Relaxed structures: LaCuGa

In LaCuGa, every Cu atom was replaced by Ni, Rh or Pd. Each began in the structure of LaCuGa, and the atoms and the lattice relaxed within its symmetry.

LaCuGa (C2/m), relaxed in PBEsol:
{"group": "C2/m", "cell": {"a": 10.163, "b": 4.455, "c": 7.372, "beta": 132.55}, "sites": [["Cu", "4i", 0.1677, 0.5, 0.7264], ["Ga", "4i", 0.1652, 0.5, 0.1023], ["La", "4i", 0.0435, 0, 0.3032]]}

LaCuGa (C2/m), relaxed in r2SCAN+rVV10:
{"group": "C2/m", "cell": {"a": 10.289, "b": 4.48, "c": 7.487, "beta": 132.73}, "sites": [["Cu", "4i", 0.1716, 0.5, 0.7264], ["Ga", "4i", 0.163, 0.5, 0.1074], ["La", "4i", 0.0375, 0, 0.299]]}

LaNiGa (C2/m), relaxed in PBEsol (doubtful: two programs disagree under PBEsol):
{"group": "C2/m", "cell": {"a": 10.307, "b": 4.109, "c": 6.882, "beta": 126.46}, "sites": [["Ga", "4i", 0.1992, 0.5, 0.0932], ["La", "4i", 0.0636, 0, 0.309], ["Ni", "4i", 0.1461, 0.5, 0.6896]]}

LaNiGa (C2/m), relaxed in r2SCAN+rVV10:
{"group": "C2/m", "cell": {"a": 10.639, "b": 4.079, "c": 6.936, "beta": 126.82}, "sites": [["Ga", "4i", 0.2053, 0.5, 0.0963], ["La", "4i", 0.0624, 0, 0.3071], ["Ni", "4i", 0.1443, 0.5, 0.6898]]}

LaRhGa (C2/m), relaxed in PBEsol (doubtful: two programs disagree under PBEsol):
{"group": "C2/m", "cell": {"a": 10.066, "b": 4.218, "c": 7.154, "beta": 125.3}, "sites": [["Ga", "4i", 0.1858, 0.5, 0.0831], ["La", "4i", 0.0631, 0, 0.3088], ["Rh", "4i", 0.1641, 0.5, 0.6976]]}

LaRhGa (C2/m), relaxed in r2SCAN+rVV10:
{"group": "C2/m", "cell": {"a": 10.162, "b": 4.212, "c": 7.225, "beta": 124.94}, "sites": [["Ga", "4i", 0.1894, 0.5, 0.0836], ["La", "4i", 0.0633, 0, 0.3075], ["Rh", "4i", 0.1643, 0.5, 0.6994]]}

LaPdGa (C2/m), relaxed in PBEsol (doubtful: two programs disagree under PBEsol):
{"group": "C2/m", "cell": {"a": 10.028, "b": 4.502, "c": 7.206, "beta": 128.49}, "sites": [["Ga", "4i", 0.1705, 0.5, 0.0978], ["La", "4i", 0.0498, 0, 0.3029], ["Pd", "4i", 0.1709, 0.5, 0.7156]]}

LaPdGa (C2/m), relaxed in r2SCAN+rVV10:
{"group": "C2/m", "cell": {"a": 10.072, "b": 4.542, "c": 7.356, "beta": 129.22}, "sites": [["Ga", "4i", 0.169, 0.5, 0.1011], ["La", "4i", 0.0488, 0, 0.3022], ["Pd", "4i", 0.1737, 0.5, 0.7218]]}

LaRhGa (C2/m), held on the lattice of LaCuGa, relaxed in r2SCAN:
{"group": "C2/m", "cell": {"a": 10.385, "b": 4.494, "c": 7.562, "beta": 132.93}, "sites": [["Ga", "4i", 0.176, 0.5, 0.1029], ["La", "4i", 0.0566, 0, 0.3047], ["Rh", "4i", 0.1702, 0.5, 0.735]]}

LaRhGa (C2/m), held on the lattice of LaCuGa, relaxed in PBEsol:
{"group": "C2/m", "cell": {"a": 10.163, "b": 4.455, "c": 7.373, "beta": 132.56}, "sites": [["Ga", "4i", 0.1734, 0.5, 0.0955], ["La", "4i", 0.0609, 0, 0.3094], ["Rh", "4i", 0.1699, 0.5, 0.7287]]}

LaRhGa (C2/m), held on the lattice of LaCuGa, relaxed in r2SCAN+rVV10:
{"group": "C2/m", "cell": {"a": 10.29, "b": 4.48, "c": 7.487, "beta": 132.72}, "sites": [["Ga", "4i", 0.1749, 0.5, 0.1002], ["La", "4i", 0.0588, 0, 0.3068], ["Rh", "4i", 0.1701, 0.5, 0.7336]]}
